Relaxed surfaces of Hf7Pd35Te12 (C2/m)

Miller indices refer to the conventional cell with roughly a = 12.6 Å, b = 20.2 Å, c = 8.9 Å, beta = 98.1°. A slab's termination, or an adsorbate's site, needn't be the most stable one. Unless it was free, the lattice is the bulk crystal's, which may come from another functional.

A (010) slab (Hf7Pd35Te12), relaxed in RPBE:
54
Lattice="8.9594 0 0 1.788 12.5502 0 0 0 22.5716" pbc="T T F"
Te 5.442 1.758 7.486
Te 1.749 3.512 7.503
Te 7.173 5.365 7.492
Te 3.575 7.185 7.492
Te 8.998 9.038 7.503
Te 5.305 10.793 7.486
Pd 4.48 0 9.267
Pd 7.192 0.877 9.305
Pd 0.871 1.754 9.303
Pd 3.576 2.669 9.26
Pd 6.267 3.572 9.276
Pd 8.953 4.465 9.283
Pd 2.681 5.375 9.262
Pd 5.374 6.275 9.278
Pd 8.067 7.176 9.262
Pd 1.794 8.085 9.283
Pd 4.481 8.978 9.276
Pd 7.172 9.881 9.26
Pd 9.877 10.797 9.303
Pd 3.555 11.674 9.305
Pd 0 0 11.286
Hf 2.648 0.881 11.286
Pd 5.329 1.807 11.286
Hf 8.066 2.64 11.286
Pd 1.811 3.614 11.286
Hf 4.469 4.479 11.286
Pd 7.164 5.376 11.286
Hf 0.894 6.275 11.286
Pd 3.583 7.174 11.286
Hf 6.278 8.072 11.286
Pd 8.936 8.936 11.286
Hf 2.681 9.911 11.286
Pd 5.418 10.744 11.286
Hf 8.1 11.669 11.286
Pd 4.48 0 13.304
Pd 7.192 0.877 13.266
Pd 0.871 1.754 13.269
Pd 3.576 2.669 13.312
Pd 6.267 3.572 13.296
Pd 8.953 4.465 13.288
Pd 2.681 5.375 13.309
Pd 5.374 6.275 13.294
Pd 8.067 7.176 13.309
Pd 1.794 8.085 13.288
Pd 4.481 8.978 13.296
Pd 7.172 9.881 13.312
Pd 9.877 10.797 13.269
Pd 3.555 11.674 13.266
Te 5.442 1.758 15.086
Te 1.749 3.512 15.069
Te 7.173 5.365 15.08
Te 3.575 7.185 15.08
Te 8.998 9.038 15.069
Te 5.305 10.793 15.086

A (010) slab with H added as an adsorbate (HHf7Pd35Te12), relaxed in RPBE with the first 34 atoms held:
55
Lattice="8.9594 0 0 1.788 12.5502 0 0 0 22.5716" pbc="T T F"
Te 5.442 1.758 6.236
Te 7.173 5.365 6.242
Te 3.575 7.185 6.242
Te 5.305 10.793 6.236
Te 1.749 3.512 6.253
Te 8.998 9.038 6.253
Pd 4.48 0 8.017
Pd 3.576 2.669 8.01
Pd 6.267 3.572 8.026
Pd 8.953 4.465 8.033
Pd 2.681 5.375 8.012
Pd 5.374 6.275 8.028
Pd 8.067 7.176 8.012
Pd 1.794 8.085 8.033
Pd 4.481 8.978 8.026
Pd 7.172 9.881 8.01
Pd 7.192 0.877 8.055
Pd 0.871 1.754 8.053
Pd 9.877 10.797 8.053
Pd 3.555 11.674 8.055
Pd 0 0 10.036
Hf 2.648 0.881 10.036
Pd 5.329 1.807 10.036
Hf 8.066 2.64 10.036
Pd 1.811 3.614 10.036
Hf 4.469 4.479 10.036
Pd 7.164 5.376 10.036
Hf 0.894 6.275 10.036
Pd 3.583 7.174 10.036
Hf 6.278 8.072 10.036
Pd 8.936 8.936 10.036
Hf 2.681 9.911 10.036
Pd 5.418 10.744 10.036
Hf 8.1 11.669 10.036
Pd 4.48 0 12.047
Pd 7.191 0.874 12.039
Pd 0.866 1.751 12.04
Pd 6.265 3.564 12.041
Pd 8.958 4.457 12.034
Pd 5.374 6.275 12.046
Pd 1.789 8.093 12.034
Pd 4.482 8.986 12.041
Pd 9.882 10.8 12.04
Pd 3.557 11.676 12.039
Pd 3.558 2.67 12.056
Pd 2.684 5.384 12.059
Pd 8.063 7.167 12.059
Pd 7.189 9.88 12.056
H 0 0 12.382
Te 5.405 1.775 13.844
Te 1.756 3.542 13.836
Te 7.172 5.346 13.828
Te 3.575 7.204 13.828
Te 8.992 9.008 13.835
Te 5.342 10.775 13.844
